Relaxed surfaces of SiC (P3m1)

Miller indices refer to the conventional cell with roughly a = 3.1 Å, c = 25.2 Å. A slab's termination, or an adsorbate's site, needn't be the most stable one. Unless it was free, the lattice is the bulk crystal's, which may come from another functional.

A (11-22) slab (70 C and 70 Si atoms), relaxed in r2SCAN with the first 56 atoms held:
140
Lattice="5.3315 0 0 0 25.3693 0 0 0 24.4908" pbc="T T F"
C 1.777 4.004 10.222
C 2.666 16.686 10.221
Si 0 4.624 10.298
Si 0.889 17.308 10.298
C 0 6.498 10.527
C 0.889 19.183 10.527
Si 3.554 7.125 10.603
Si 4.443 19.809 10.603
C 3.554 9.004 10.833
C 4.443 21.689 10.833
Si 0 9.624 10.909
Si 0.889 22.309 10.909
C 0 11.498 11.138
C 0.889 24.184 11.138
Si 1.777 12.125 11.214
Si 2.666 24.806 11.214
C 2.666 1.311 11.443
C 1.777 14.005 11.444
Si 4.443 1.937 11.52
Si 0 14.625 11.52
C 4.443 3.817 11.749
C 0 16.5 11.749
Si 2.666 4.437 11.825
Si 3.554 17.122 11.825
C 2.666 6.311 12.054
Si 0.889 6.938 12.131
C 3.554 18.996 12.054
Si 1.777 19.622 12.131
C 0.889 8.818 12.361
Si 2.666 9.438 12.436
C 1.777 21.503 12.361
Si 3.554 22.123 12.437
C 2.666 11.311 12.666
Si 4.443 11.938 12.742
C 3.554 23.997 12.666
Si 0 24.619 12.742
C 0 1.124 12.971
Si 1.777 1.751 13.047
C 4.443 13.818 12.972
Si 2.666 14.438 13.048
C 1.777 3.631 13.277
C 2.666 16.313 13.277
Si 0 4.25 13.353
Si 0.889 16.935 13.353
C 0 6.124 13.582
C 0.889 18.809 13.582
Si 3.554 6.751 13.659
Si 4.443 19.436 13.659
C 3.554 8.631 13.888
C 4.443 21.316 13.888
Si 0 9.251 13.964
Si 0.889 21.936 13.964
C 0 11.125 14.193
C 0.889 23.81 14.193
Si 1.777 11.752 14.27
Si 2.666 24.432 14.269
C 0.026 1.735 6.871
Si 1.578 2.529 7.194
C 1.758 4.287 7.174
C 2.637 17.05 7.174
Si 0.181 5.063 7.449
C 5.327 6.817 7.442
C 0.861 19.531 7.427
Si 1.069 17.766 7.468
Si 3.749 7.542 7.8
C 3.598 9.287 7.831
Si 4.62 20.252 7.781
C 4.472 22.01 7.814
Si 5.168 10.072 8.07
C 0.011 11.833 8.052
Si 0.711 22.772 8.068
C 0.91 24.561 8.081
C 2.702 1.657 8.377
Si 4.489 2.249 8.396
Si 1.591 12.55 8.415
C 1.733 14.308 8.449
Si 2.51 25.233 8.407
C 4.43 4.141 8.646
C 5.295 16.844 8.65
Si 2.671 4.776 8.71
Si 0.144 15.039 8.677
Si 3.511 17.459 8.693
C 2.645 6.643 8.972
Si 0.881 7.294 9.005
C 3.533 19.355 8.967
Si 1.76 19.983 8.993
C 0.911 9.166 9.272
Si 2.67 9.789 9.341
C 1.792 21.87 9.263
Si 3.558 22.477 9.345
C 2.693 11.66 9.586
Si 4.456 12.301 9.622
C 3.585 24.356 9.582
Si 0.012 25.019 9.674
C 0.001 1.495 9.921
C 4.413 14.183 9.886
Si 1.764 2.14 10.035
Si 2.655 14.827 9.975
C 2.683 0.922 14.467
C 1.801 13.62 14.48
Si 0.029 14.255 14.54
Si 4.449 1.539 14.618
C 4.441 3.41 14.819
C 5.326 16.105 14.768
Si 2.674 4.009 14.946
Si 3.569 16.741 14.914
C 2.65 5.896 15.121
C 3.535 18.612 15.126
Si 0.89 6.533 15.258
Si 1.754 19.192 15.284
C 0.917 8.42 15.438
C 1.798 21.094 15.445
Si 2.673 9.054 15.539
Si 3.547 21.752 15.55
C 3.553 23.629 15.748
C 2.691 10.938 15.75
Si 4.462 11.579 15.886
Si 5.292 24.293 15.864
C 0.011 0.723 15.959
C 4.466 13.469 16.043
Si 1.71 1.34 16.066
Si 2.723 14.108 16.137
Si 0.207 3.961 16.218
C 2.645 15.915 16.225
C 1.778 3.141 16.299
Si 0.947 16.524 16.386
Si 3.764 6.48 16.474
Si 4.639 19.186 16.504
C 0.006 5.677 16.641
C 0.844 18.326 16.658
Si 5.178 9.023 16.826
Si 0.75 21.746 16.819
C 3.616 8.186 16.862
C 4.517 20.907 16.873
Si 2.418 24.451 17.001
Si 1.569 11.558 17.095
C 0.952 23.469 17.194
C 0.018 10.722 17.271
Si 0.266 14.284 17.289
C 1.727 13.274 17.448

A (11-23) slab (70 C and 70 Si atoms), relaxed in r2SCAN with the first 56 atoms held:
140
Lattice="5.3315 0 0 2.6657 25.6017 0 0 0 25.1869" pbc="T T F"
C 2.666 5.976 10.493
Si 0.889 6.597 10.607
C 6.22 23.872 10.645
C 5.331 16.165 10.796
Si 2.666 24.488 10.758
C 0.889 8.46 10.948
Si 3.554 16.781 10.909
C 5.331 0.744 11.098
Si 2.666 9.074 11.061
Si 1.777 1.365 11.212
C 3.554 18.639 11.25
C 2.666 10.931 11.401
Si 7.109 19.259 11.364
Si 4.443 11.552 11.515
C 1.777 3.228 11.554
Si 5.331 3.842 11.666
C 7.109 21.122 11.705
Si 3.554 21.737 11.818
C 4.443 13.415 11.857
C 5.331 5.699 12.007
Si 2.666 14.03 11.97
Si 3.554 6.32 12.121
C 3.554 23.594 12.159
C 2.666 15.887 12.31
Si 5.331 24.211 12.272
Si 6.22 16.504 12.423
C 3.554 8.183 12.462
C 2.666 0.466 12.612
Si 5.331 8.797 12.575
Si 4.443 1.087 12.726
C 6.22 18.361 12.764
C 5.331 10.654 12.915
Si 4.443 18.982 12.878
Si 1.777 11.275 13.029
C 4.443 2.95 13.068
Si 2.666 3.564 13.18
C 4.443 20.845 13.219
Si 6.22 21.459 13.332
C 1.777 13.138 13.371
C 2.666 5.421 13.521
Si 5.331 13.752 13.483
Si 0.889 6.042 13.635
C 6.22 23.317 13.672
C 5.331 15.61 13.824
Si 2.666 23.933 13.785
Si 3.554 16.226 13.937
C 0.889 7.905 13.976
C 5.331 0.189 14.126
Si 2.666 8.519 14.089
Si 1.777 0.81 14.24
C 3.554 18.083 14.278
C 2.666 10.376 14.429
Si 7.109 18.704 14.391
Si 4.443 10.997 14.543
C 1.777 2.672 14.581
Si 5.331 3.287 14.694
Si 1.611 12.12 7.237
C 5.582 10.913 7.26
C 1.656 13.917 7.328
Si 0.848 7.604 7.606
C 2.607 7.562 7.556
Si 5.487 14.817 7.643
C 5.328 16.589 7.753
C 5.996 9.543 7.854
C 5.333 1.388 8.02
Si 2.558 9.389 8.145
Si 3.752 17.329 8.11
C 3.558 19.094 8.199
C 2.787 11.291 8.349
Si 1.59 2.024 8.416
C 1.797 3.792 8.518
Si 4.505 11.903 8.461
Si 7.32 19.825 8.589
C 4.416 13.814 8.742
C 7.166 21.58 8.728
Si 5.519 4.494 8.797
C 5.298 6.34 8.836
Si 2.655 14.453 8.841
Si 3.396 22.352 9.023
Si 3.511 6.958 9.056
C 3.569 24.128 9.147
C 2.65 16.337 9.208
Si 6.228 17.007 9.32
C 2.704 1.023 9.532
Si 5.158 24.815 9.49
Si 4.502 1.63 9.608
C 3.595 8.753 9.568
Si 5.292 9.435 9.632
C 6.209 18.869 9.703
Si 4.444 19.509 9.774
C 4.442 3.534 9.99
C 5.352 11.231 9.981
Si 1.801 11.789 10.013
Si 2.673 4.141 10.116
C 4.471 21.374 10.153
C 1.795 13.66 10.326
Si 6.224 21.997 10.266
Si 5.338 14.273 10.447
C 7.088 20.579 14.737
Si 3.534 21.198 14.84
C 4.431 12.836 14.897
C 5.308 5.145 15.017
Si 2.661 13.422 15.056
Si 3.531 5.758 15.21
C 3.531 23.039 15.177
Si 5.306 23.674 15.279
C 2.643 15.289 15.359
C 3.53 7.624 15.526
Si 6.218 15.927 15.513
C 5.344 25.525 15.62
Si 5.278 8.243 15.666
Si 4.456 0.531 15.81
C 5.34 10.053 15.831
C 6.2 17.793 15.808
Si 1.697 10.691 16.026
Si 4.435 18.414 15.977
C 4.458 2.398 16.119
Si 2.71 3.01 16.283
Si 5.52 13.318 16.318
C 4.457 20.285 16.264
C 1.751 12.477 16.359
Si 6.202 20.927 16.417
C 2.641 4.811 16.469
Si 0.962 5.458 16.637
C 6.201 22.787 16.721
C 5.318 15.009 16.836
Si 3.739 15.809 16.756
C 0.931 7.273 16.905
Si 2.389 8.296 16.855
Si 2.61 23.431 16.879
C 2.672 25.217 17.086
Si 1.688 0.244 17.245
Si 1.981 18.307 17.197
C 3.546 17.481 17.306
C 1.74 2.053 17.528
Si 5.607 3.057 17.451
C 7.176 19.994 17.681
Si 3.409 20.84 17.682
Si 5.064 23.531 18.015
C 3.601 22.535 18.162

A (11-20) slab with CO added as an adsorbate (51 C, 1 O and 50 Si atoms), relaxed in r2SCAN with the first 60 atoms held:
102
Lattice="5.3315 0 0 0 25.1819 0 0 0 19.8763" pbc="T T F"
C 0.007 1.835 5.59
C 5.326 6.879 5.58
C 0.006 11.918 5.58
C 0.002 16.97 5.604
C 3.548 19.465 5.589
C 3.553 24.522 5.604
C 1.748 4.33 5.668
C 3.582 9.372 5.667
C 1.749 14.415 5.668
C 1.809 21.964 5.668
Si 5.134 0.102 5.841
Si 0.179 5.14 5.814
Si 5.152 10.18 5.814
Si 0.181 15.227 5.828
Si 3.752 17.732 5.841
Si 3.374 22.779 5.828
Si 1.587 2.596 5.852
Si 3.747 7.64 5.857
Si 1.583 12.682 5.857
Si 1.97 20.229 5.851
C 2.689 1.859 7.136
Si 4.456 2.5 7.086
C 4.438 4.386 7.127
Si 2.676 5.008 7.11
C 2.643 6.891 7.134
Si 0.878 7.535 7.084
C 0.893 9.422 7.126
Si 2.654 10.048 7.11
C 2.687 11.93 7.133
Si 4.454 12.572 7.085
C 4.441 14.458 7.129
Si 2.683 15.086 7.113
C 2.664 16.965 7.128
Si 0.901 17.612 7.094
C 0.867 19.489 7.135
Si 4.431 20.128 7.086
C 4.446 22.012 7.129
Si 0.874 22.637 7.112
C 0.892 24.517 7.128
Si 2.655 25.164 7.094
C 5.321 1.891 8.688
Si 1.779 2.512 8.688
C 1.808 4.409 8.688
Si 0.023 5.035 8.688
C 0.012 6.929 8.688
Si 3.552 7.549 8.688
C 3.522 9.447 8.688
Si 5.307 10.072 8.688
C 5.319 11.965 8.688
Si 1.78 12.586 8.688
C 1.813 14.482 8.688
Si 0.031 15.11 8.688
C 0.034 17.003 8.688
Si 3.579 17.626 8.688
C 3.566 19.519 8.688
Si 1.775 20.14 8.688
C 1.744 22.035 8.688
Si 3.526 22.663 8.688
C 3.522 24.555 8.688
Si 5.309 25.178 8.688
C 4.444 4.389 10.249
C 2.645 6.899 10.237
C 2.687 11.933 10.243
C 4.442 14.461 10.249
C 0.858 19.477 10.227
C 4.445 22.004 10.217
C 0.867 24.53 10.246
Si 2.618 25.169 10.217
C 2.689 1.86 10.253
Si 4.467 2.501 10.294
Si 2.684 5.021 10.262
Si 0.877 7.54 10.29
C 0.892 9.426 10.25
Si 2.654 10.051 10.266
Si 4.455 12.574 10.292
Si 2.684 15.089 10.265
C 2.667 16.97 10.252
Si 0.9 17.607 10.279
Si 4.431 20.122 10.267
Si 0.876 22.633 10.266
Si 1.593 2.644 11.531
Si 3.745 7.646 11.518
Si 1.583 12.685 11.519
Si 3.756 17.742 11.542
Si 1.931 20.205 11.535
Si 0.187 5.152 11.561
Si 5.151 10.183 11.563
Si 0.182 15.231 11.55
Si 5.31 0.139 11.698
C 1.77 4.37 11.716
C 3.58 9.377 11.711
C 1.749 14.418 11.709
C 1.776 21.933 11.702
Si 3.445 22.519 11.692
C 3.569 24.552 11.665
C 0.018 1.894 11.804
C 5.324 6.889 11.795
C 0.007 11.921 11.796
C 0.004 16.975 11.775
C 3.54 19.481 11.777
C 4.19 23.834 12.676
O 0.05 24.315 13.097

A (11-20) slab with CO added as an adsorbate (51 C, 1 O and 50 Si atoms), relaxed in r2SCAN with the first 60 atoms held:
102
Lattice="5.3315 0 0 0 25.1819 0 0 0 19.8763" pbc="T T F"
C 0.007 1.835 5.59
C 5.326 6.879 5.58
C 0.006 11.918 5.58
C 0.002 16.97 5.604
C 3.548 19.465 5.589
C 3.553 24.522 5.604
C 1.748 4.33 5.668
C 3.582 9.372 5.667
C 1.749 14.415 5.668
C 1.809 21.964 5.668
Si 5.134 0.102 5.841
Si 0.179 5.14 5.814
Si 5.152 10.18 5.814
Si 0.181 15.227 5.828
Si 3.752 17.732 5.841
Si 3.374 22.779 5.828
Si 1.587 2.596 5.852
Si 3.747 7.64 5.857
Si 1.583 12.682 5.857
Si 1.97 20.229 5.851
C 2.689 1.859 7.136
Si 4.456 2.5 7.086
C 4.438 4.386 7.127
Si 2.676 5.008 7.11
C 2.643 6.891 7.134
Si 0.878 7.535 7.084
C 0.893 9.422 7.126
Si 2.654 10.048 7.11
C 2.687 11.93 7.133
Si 4.454 12.572 7.085
C 4.441 14.458 7.129
Si 2.683 15.086 7.113
C 2.664 16.965 7.128
Si 0.901 17.612 7.094
C 0.867 19.489 7.135
Si 4.431 20.128 7.086
C 4.446 22.012 7.129
Si 0.874 22.637 7.112
C 0.892 24.517 7.128
Si 2.655 25.164 7.094
C 5.321 1.891 8.688
Si 1.779 2.512 8.688
C 1.808 4.409 8.688
Si 0.023 5.035 8.688
C 0.012 6.929 8.688
Si 3.552 7.549 8.688
C 3.522 9.447 8.688
Si 5.307 10.072 8.688
C 5.319 11.965 8.688
Si 1.78 12.586 8.688
C 1.813 14.482 8.688
Si 0.031 15.11 8.688
C 0.034 17.003 8.688
Si 3.579 17.626 8.688
C 3.566 19.519 8.688
Si 1.775 20.14 8.688
C 1.744 22.035 8.688
Si 3.526 22.663 8.688
C 3.522 24.555 8.688
Si 5.309 25.178 8.688
C 4.44 4.388 10.248
C 2.644 6.892 10.242
C 2.686 11.935 10.245
C 4.44 14.465 10.249
C 2.659 16.968 10.247
C 0.849 19.498 10.239
C 4.456 22.004 10.182
Si 0.876 22.713 10.181
C 0.893 24.557 10.244
C 2.696 1.847 10.25
Si 4.457 2.502 10.291
Si 2.678 5.01 10.266
Si 0.878 7.536 10.292
C 0.893 9.424 10.251
Si 2.654 10.05 10.267
Si 4.454 12.577 10.293
Si 2.68 15.09 10.263
Si 0.895 17.621 10.275
Si 4.406 20.119 10.273
Si 2.68 25.141 10.306
Si 1.589 2.6 11.523
Si 3.748 7.641 11.519
Si 1.58 12.69 11.52
Si 0.177 15.244 11.548
Si 3.731 17.748 11.543
Si 5.131 0.117 11.561
Si 0.181 5.141 11.562
Si 5.152 10.183 11.562
C 1.752 4.334 11.709
C 3.583 9.373 11.709
C 1.743 14.425 11.708
Si 1.814 20.109 11.717
C 1.822 22.09 11.712
Si 3.694 22.668 11.72
C 0.005 1.852 11.795
C 5.326 6.88 11.796
C 0.006 11.921 11.796
C 5.323 16.991 11.769
C 3.484 19.479 11.774
C 3.591 24.459 11.781
C 0.854 21.519 12.571
O 4.965 21.962 12.793

A (11-20) slab with CO added as an adsorbate (51 C, 1 O and 50 Si atoms), relaxed in r2SCAN with the first 60 atoms held:
102
Lattice="5.3315 0 0 0 25.1819 0 0 0 19.8763" pbc="T T F"
C 0.007 1.835 5.59
C 5.326 6.879 5.58
C 0.006 11.918 5.58
C 0.002 16.97 5.604
C 3.548 19.465 5.589
C 3.553 24.522 5.604
C 1.748 4.33 5.668
C 3.582 9.372 5.667
C 1.749 14.415 5.668
C 1.809 21.964 5.668
Si 5.134 0.102 5.841
Si 0.179 5.14 5.814
Si 5.152 10.18 5.814
Si 0.181 15.227 5.828
Si 3.752 17.732 5.841
Si 3.374 22.779 5.828
Si 1.587 2.596 5.852
Si 3.747 7.64 5.857
Si 1.583 12.682 5.857
Si 1.97 20.229 5.851
C 2.689 1.859 7.136
Si 4.456 2.5 7.086
C 4.438 4.386 7.127
Si 2.676 5.008 7.11
C 2.643 6.891 7.134
Si 0.878 7.535 7.084
C 0.893 9.422 7.126
Si 2.654 10.048 7.11
C 2.687 11.93 7.133
Si 4.454 12.572 7.085
C 4.441 14.458 7.129
Si 2.683 15.086 7.113
C 2.664 16.965 7.128
Si 0.901 17.612 7.094
C 0.867 19.489 7.135
Si 4.431 20.128 7.086
C 4.446 22.012 7.129
Si 0.874 22.637 7.112
C 0.892 24.517 7.128
Si 2.655 25.164 7.094
C 5.321 1.891 8.688
Si 1.779 2.512 8.688
C 1.808 4.409 8.688
Si 0.023 5.035 8.688
C 0.012 6.929 8.688
Si 3.552 7.549 8.688
C 3.522 9.447 8.688
Si 5.307 10.072 8.688
C 5.319 11.965 8.688
Si 1.78 12.586 8.688
C 1.813 14.482 8.688
Si 0.031 15.11 8.688
C 0.034 17.003 8.688
Si 3.579 17.626 8.688
C 3.566 19.519 8.688
Si 1.775 20.14 8.688
C 1.744 22.035 8.688
Si 3.526 22.663 8.688
C 3.522 24.555 8.688
Si 5.309 25.178 8.688
Si 4.419 2.566 10.147
C 2.685 1.855 10.216
C 4.444 4.397 10.191
C 2.637 6.899 10.234
C 2.683 11.923 10.244
C 4.438 14.458 10.246
C 2.661 16.969 10.249
C 0.866 19.498 10.245
Si 2.664 0.006 10.271
Si 2.673 5.027 10.26
Si 0.854 7.493 10.328
C 0.884 9.402 10.26
Si 2.65 10.026 10.274
Si 4.451 12.564 10.293
Si 2.68 15.082 10.266
Si 0.898 17.612 10.284
Si 4.43 20.132 10.291
C 4.448 22.027 10.252
Si 0.874 22.653 10.271
C 0.889 24.563 10.272
Si 3.744 7.607 11.541
Si 1.576 12.673 11.516
Si 0.179 15.221 11.547
Si 3.75 17.732 11.535
Si 1.973 20.238 11.522
Si 5.119 0.116 11.554
Si 5.145 10.164 11.564
Si 3.377 22.791 11.55
C 1.758 4.364 11.673
Si 0.089 4.997 11.73
C 3.581 9.352 11.717
C 1.746 14.413 11.71
C 1.812 21.982 11.712
Si 1.957 2.632 11.778
C 5.291 6.795 11.809
C 0.001 11.912 11.794
C 5.33 16.971 11.771
C 3.547 19.473 11.787
C 3.547 24.547 11.786
C 0.063 1.917 11.924
C 4.311 2.7 12.548
O 4.542 3.93 12.868

A (11-20) slab with CO added as an adsorbate (51 C, 1 O and 50 Si atoms), relaxed in r2SCAN with the first 60 atoms held:
102
Lattice="5.3315 0 0 0 25.1819 0 0 0 19.8763" pbc="T T F"
C 0.007 1.835 5.59
C 5.326 6.879 5.58
C 0.006 11.918 5.58
C 0.002 16.97 5.604
C 3.548 19.465 5.589
C 3.553 24.522 5.604
C 1.748 4.33 5.668
C 3.582 9.372 5.667
C 1.749 14.415 5.668
C 1.809 21.964 5.668
Si 5.134 0.102 5.841
Si 0.179 5.14 5.814
Si 5.152 10.18 5.814
Si 0.181 15.227 5.828
Si 3.752 17.732 5.841
Si 3.374 22.779 5.828
Si 1.587 2.596 5.852
Si 3.747 7.64 5.857
Si 1.583 12.682 5.857
Si 1.97 20.229 5.851
C 2.689 1.859 7.136
Si 4.456 2.5 7.086
C 4.438 4.386 7.127
Si 2.676 5.008 7.11
C 2.643 6.891 7.134
Si 0.878 7.535 7.084
C 0.893 9.422 7.126
Si 2.654 10.048 7.11
C 2.687 11.93 7.133
Si 4.454 12.572 7.085
C 4.441 14.458 7.129
Si 2.683 15.086 7.113
C 2.664 16.965 7.128
Si 0.901 17.612 7.094
C 0.867 19.489 7.135
Si 4.431 20.128 7.086
C 4.446 22.012 7.129
Si 0.874 22.637 7.112
C 0.892 24.517 7.128
Si 2.655 25.164 7.094
C 5.321 1.891 8.688
Si 1.779 2.512 8.688
C 1.808 4.409 8.688
Si 0.023 5.035 8.688
C 0.012 6.929 8.688
Si 3.552 7.549 8.688
C 3.522 9.447 8.688
Si 5.307 10.072 8.688
C 5.319 11.965 8.688
Si 1.78 12.586 8.688
C 1.813 14.482 8.688
Si 0.031 15.11 8.688
C 0.034 17.003 8.688
Si 3.579 17.626 8.688
C 3.566 19.519 8.688
Si 1.775 20.14 8.688
C 1.744 22.035 8.688
Si 3.526 22.663 8.688
C 3.522 24.555 8.688
Si 5.309 25.178 8.688
C 2.692 1.869 10.245
C 2.638 6.885 10.234
C 0.881 9.428 10.225
C 2.687 11.932 10.245
C 2.665 16.963 10.248
C 0.868 19.49 10.242
C 4.447 22.014 10.247
C 0.895 24.521 10.249
Si 4.461 2.507 10.295
C 4.445 4.403 10.261
Si 2.675 5.01 10.265
Si 0.881 7.558 10.256
Si 2.644 10.053 10.256
Si 4.463 12.555 10.307
C 4.443 14.45 10.251
Si 2.684 15.079 10.266
Si 0.902 17.609 10.283
Si 4.431 20.127 10.291
Si 0.876 22.638 10.265
Si 2.658 25.167 10.283
Si 5.137 0.104 11.535
Si 1.587 2.605 11.527
Si 3.717 7.654 11.51
Si 1.578 12.674 11.53
Si 0.183 15.223 11.547
Si 3.753 17.729 11.534
Si 1.972 20.229 11.524
Si 3.376 22.78 11.548
Si 0.19 5.163 11.573
C 1.752 4.343 11.72
C 3.561 9.378 11.697
Si 5.219 10.112 11.672
C 1.749 14.413 11.711
C 1.81 21.967 11.71
C 0.011 1.84 11.79
C 5.323 6.922 11.796
C 0.012 11.894 11.808
C 0.002 16.968 11.771
C 3.548 19.465 11.787
C 3.556 24.525 11.772
C 0.667 9.158 13.225
O 0.95 8.927 14.296

A (11-20) slab with CO added as an adsorbate (51 C, 1 O and 50 Si atoms), relaxed in HSE06+D4 with the first 60 atoms held:
102
Lattice="5.3315 0 0 0 25.1819 0 0 0 19.8763" pbc="T T F"
C 0.007 1.835 5.59
C 5.326 6.879 5.58
C 0.006 11.918 5.58
C 0.002 16.97 5.604
C 3.548 19.465 5.589
C 3.553 24.522 5.604
C 1.748 4.33 5.668
C 3.582 9.372 5.667
C 1.749 14.415 5.668
C 1.809 21.964 5.668
Si 5.134 0.102 5.841
Si 0.179 5.14 5.814
Si 5.152 10.18 5.814
Si 0.181 15.227 5.828
Si 3.752 17.732 5.841
Si 3.374 22.779 5.828
Si 1.587 2.596 5.852
Si 3.747 7.64 5.857
Si 1.583 12.682 5.857
Si 1.97 20.229 5.851
C 2.689 1.859 7.136
Si 4.456 2.5 7.086
C 4.438 4.386 7.127
Si 2.676 5.008 7.11
C 2.643 6.891 7.134
Si 0.878 7.535 7.084
C 0.893 9.422 7.126
Si 2.654 10.048 7.11
C 2.687 11.93 7.133
Si 4.454 12.572 7.085
C 4.441 14.458 7.129
Si 2.683 15.086 7.113
C 2.664 16.965 7.128
Si 0.901 17.612 7.094
C 0.867 19.489 7.135
Si 4.431 20.128 7.086
C 4.446 22.012 7.129
Si 0.874 22.637 7.112
C 0.892 24.517 7.128
Si 2.655 25.164 7.094
C 5.321 1.891 8.688
Si 1.779 2.512 8.688
C 1.808 4.409 8.688
Si 0.023 5.035 8.688
C 0.012 6.929 8.688
Si 3.552 7.549 8.688
C 3.522 9.447 8.688
Si 5.307 10.072 8.688
C 5.319 11.965 8.688
Si 1.78 12.586 8.688
C 1.813 14.482 8.688
Si 0.031 15.11 8.688
C 0.034 17.003 8.688
Si 3.579 17.626 8.688
C 3.566 19.519 8.688
Si 1.775 20.14 8.688
C 1.744 22.035 8.688
Si 3.526 22.663 8.688
C 3.522 24.555 8.688
Si 5.309 25.178 8.688
C 2.688 1.86 10.239
C 4.438 4.386 10.235
Si 2.684 5.021 10.246
C 2.644 6.897 10.224
C 0.898 9.424 10.236
C 2.688 11.931 10.23
C 4.435 14.459 10.235
Si 2.682 15.088 10.25
C 2.664 16.968 10.239
C 0.858 19.475 10.214
Si 4.436 20.125 10.249
C 4.452 22.002 10.2
C 0.869 24.528 10.232
Si 2.614 25.172 10.199
Si 4.462 2.502 10.276
Si 0.883 7.541 10.272
Si 2.654 10.05 10.251
Si 4.449 12.576 10.274
Si 0.903 17.608 10.262
Si 0.878 22.633 10.251
Si 1.582 2.648 11.495
Si 0.189 5.154 11.526
Si 3.756 7.65 11.482
Si 5.149 10.185 11.527
Si 1.572 12.689 11.483
Si 0.181 15.233 11.515
Si 3.76 17.746 11.507
Si 1.942 20.208 11.499
C 3.569 24.549 11.635
Si 5.308 0.142 11.667
C 1.765 4.369 11.692
C 3.586 9.375 11.686
C 1.741 14.417 11.684
C 0 16.972 11.746
C 1.779 21.931 11.68
Si 3.444 22.519 11.658
C 0.018 1.894 11.776
C 5.324 6.885 11.765
C 0.006 11.918 11.767
C 3.542 19.481 11.75
C 4.188 23.832 12.636
O 0.036 24.31 13.058

A (11-20) slab (70 C and 70 Si atoms), relaxed in r2SCAN+rVV10:
140
Lattice="5.3266 0 0 0 25.1603 0 0 0 22.9459" pbc="T T F"
C 2.671 1.835 6.837
C 2.657 6.875 6.828
C 2.669 11.909 6.828
C 0.881 19.45 6.837
C 4.409 4.329 6.921
C 0.916 9.365 6.921
C 4.408 14.405 6.922
C 2.662 16.956 6.854
C 4.471 21.948 6.922
C 0.889 24.502 6.854
Si 2.473 0.101 7.087
Si 4.252 2.595 7.1
Si 2.837 5.135 7.061
Si 1.077 7.633 7.106
Si 2.489 10.17 7.061
Si 4.247 12.67 7.105
Si 2.838 15.213 7.077
Si 1.079 17.715 7.087
Si 4.628 20.212 7.099
Si 0.714 22.759 7.077
Si 1.784 2.501 8.325
Si 3.544 7.533 8.324
Si 1.782 12.566 8.324
Si 3.563 17.601 8.336
Si 1.768 20.115 8.326
Si 5.316 25.146 8.337
C 0.021 1.861 8.387
C 1.768 4.384 8.373
Si 0.01 5.008 8.359
C 5.306 6.887 8.386
C 3.558 9.416 8.372
Si 5.315 10.043 8.359
C 0.019 11.923 8.385
C 1.77 14.448 8.376
Si 0.015 15.077 8.361
C 5.322 16.954 8.375
C 3.531 19.476 8.385
C 1.782 21.996 8.377
Si 3.538 22.623 8.36
C 3.557 24.499 8.375
Si 2.647 -0.002 9.943
C 2.658 1.886 9.925
Si 4.439 2.511 9.945
C 4.455 4.404 9.937
Si 2.678 5.031 9.942
C 2.669 6.919 9.923
Si 0.887 7.545 9.944
C 0.871 9.438 9.936
Si 2.648 10.064 9.942
C 2.658 11.952 9.923
Si 4.44 12.579 9.945
C 4.459 14.471 9.938
Si 2.684 15.098 9.945
C 2.684 16.985 9.926
Si 0.905 17.612 9.943
C 0.893 19.499 9.925
Si 4.438 20.125 9.945
C 4.42 22.017 9.938
Si 0.869 22.645 9.945
C 0.868 24.532 9.926
C 0.006 1.875 11.473
Si 1.784 2.506 11.473
C 1.779 4.401 11.473
Si 0.002 5.022 11.473
C 5.32 6.909 11.473
Si 3.543 7.54 11.473
C 3.547 9.435 11.473
Si 5.324 10.055 11.473
C 0.007 11.942 11.473
Si 1.785 12.573 11.473
C 1.784 14.467 11.473
Si 0.008 15.09 11.473
C 0.007 16.978 11.473
Si 3.554 17.603 11.473
C 3.544 19.488 11.473
Si 1.767 20.12 11.473
C 1.769 22.013 11.473
Si 3.544 22.637 11.473
C 3.545 24.525 11.473
Si 5.324 25.15 11.473
Si 2.647 -0.002 13.003
C 2.658 1.886 13.021
Si 4.439 2.511 13.001
C 4.455 4.404 13.009
Si 2.678 5.031 13.004
C 2.669 6.919 13.023
Si 0.887 7.545 13.001
C 0.871 9.438 13.009
Si 2.648 10.064 13.004
C 2.658 11.952 13.023
Si 4.44 12.579 13.001
C 4.459 14.471 13.008
Si 2.684 15.098 13.001
C 2.684 16.985 13.02
Si 0.905 17.612 13.003
C 0.893 19.499 13.021
Si 4.438 20.125 13
C 4.42 22.017 13.008
Si 0.869 22.645 13.001
C 0.868 24.532 13.02
C 0.021 1.861 14.559
Si 1.784 2.501 14.621
C 1.768 4.384 14.573
Si 0.01 5.008 14.587
C 5.306 6.887 14.56
Si 3.544 7.533 14.622
C 3.558 9.416 14.574
Si 5.315 10.043 14.587
C 0.019 11.923 14.561
Si 1.782 12.566 14.622
C 1.77 14.448 14.57
Si 0.015 15.077 14.585
C 5.322 16.954 14.571
Si 3.563 17.601 14.61
C 3.531 19.476 14.561
Si 1.768 20.115 14.62
C 1.782 21.996 14.569
Si 3.538 22.623 14.586
C 3.557 24.499 14.571
Si 5.316 25.146 14.609
Si 4.252 2.595 15.846
Si 1.077 7.633 15.84
Si 4.247 12.67 15.841
Si 4.628 20.212 15.847
Si 2.473 0.101 15.859
Si 2.837 5.135 15.885
Si 2.489 10.17 15.885
Si 2.838 15.213 15.869
Si 1.079 17.715 15.859
Si 0.714 22.759 15.869
C 4.409 4.329 16.025
C 0.916 9.365 16.025
C 4.408 14.405 16.024
C 4.471 21.948 16.024
C 2.671 1.835 16.109
C 2.657 6.875 16.118
C 2.669 11.909 16.118
C 2.662 16.956 16.092
C 0.881 19.45 16.109
C 0.889 24.502 16.092
